Relaxed structures: PtSTe on SnSe2

In the stack, the two sheets are strained by up to about 3% to share a cell.

The stack (Pt7S7Se14Sn7Te7), relaxed in r2SCAN+rVV10:
42
Lattice="10.0216 0 0 5.0108 8.6789 0 0 0 23.4621" pbc="T T F"
Se 4.294 0.825 6.988
Se 10.74 2.065 6.989
Se 7.158 3.307 6.989
Se 3.579 4.548 6.989
Se 10.021 5.786 6.99
Se 6.441 7.026 6.987
Se 12.887 8.267 6.988
Sn 6.443 1.239 8.572
Sn 2.862 2.48 8.574
Sn 9.307 3.719 8.577
Sn 5.727 4.962 8.573
Sn 12.169 6.2 8.577
Sn 8.588 7.439 8.576
Sn 5.011 8.678 8.573
Se 2.149 0.407 10.174
Se 8.593 1.661 10.17
Se 5.006 2.89 10.16
Se 11.45 4.13 10.177
Se 7.87 5.377 10.175
Se 4.292 6.613 10.176
Se 10.747 7.851 10.171
Te 8.181 0.577 13.831
Te 1.741 1.83 13.827
Te 5.324 3.065 13.842
Te 8.905 4.3 13.827
Te 12.477 5.544 13.825
Te 6.04 6.782 13.824
Te 9.611 8.022 13.831
Pt 0.312 0.17 15.249
Pt 3.888 1.41 15.254
Pt 7.47 2.649 15.254
Pt 11.048 3.891 15.253
Pt 4.604 5.132 15.252
Pt 8.184 6.368 15.252
Pt 11.763 7.608 15.253
S 6.035 0.998 16.446
S 9.618 2.236 16.445
S 3.174 3.476 16.446
S 6.752 4.716 16.445
S 10.33 5.955 16.447
S 13.911 7.196 16.445
S 7.469 8.434 16.444
